Computed properties of CaCuAl4Ge2 (R-3m)

This crystal was derived from CaAuAl4Ge2 (R-3m; itself a constructed crystal) by replacing Au by Cu.

How was it computed?
VASP relaxed the cell in r2SCAN, with PBE PAW potentials (Al, Ca_sv, Cu, Ge_d), a 500 eV cutoff, Gaussian smearing of 0.1 eV. A copy was also relaxed with PBEsol (Quantum ESPRESSO) and the machine-learned potential PET-OMat-S.

Computing times, on virtual CPUs of a shared Intel Xeon server
Method | k-points | One run
r2SCAN (VASP) | 11×11×11 | not given
PBEsol (Quantum ESPRESSO) | 11×11×11 | 3.4 min on 8 CPUs
OFR2 (VASP) | 11×11×11 | not given
PET-OMat-S | n/a | under 1 s on 1 CPU
One run is the wall time to compute the 8-atom cell from scratch, at fixed geometry with those k-points, plus any analysis of its bands, orbitals and charges, which differs between methods.

The density of states is a broadened average over interpolated bands, and can be 20% or more from the value at the Fermi level itself.

Where are the atoms?
{"space_group": "R-3m (No. 166, hexagonal axes)", "abc_angstrom": [4.108, 4.108, 31.591], "angles": [90, 90, 120], "sites": [["Al", "6c", 0, 0, 0.1916], ["Al", "6c", 0, 0, 0.4214], ["Ca", "3a", 0, 0, 0], ["Ge", "6c", 0, 0, 0.2737], ["Cu", "3b", 0, 0, 0.5]]}

What does the calculation predict?
Property | Method and value
Formation energy (eV/atom) | r2SCAN gives −0.374, PBEsol gives −0.328, PET-OMat-S gives −0.311
Volume per atom (Å³) | r2SCAN gives 19.24, PBEsol gives 18.96, PET-OMat-S gives 19.62
Bulk modulus (GPa) | PET-OMat-S gives 65
Density of states at E_F (states/eV per atom) | r2SCAN gives 0.19, PBEsol gives 0.21

It has no band gap in r2SCAN.

What is known of its stability?
At 0 K, PET-OMat-S finds no imaginary vibration in a supercell of 32 atoms.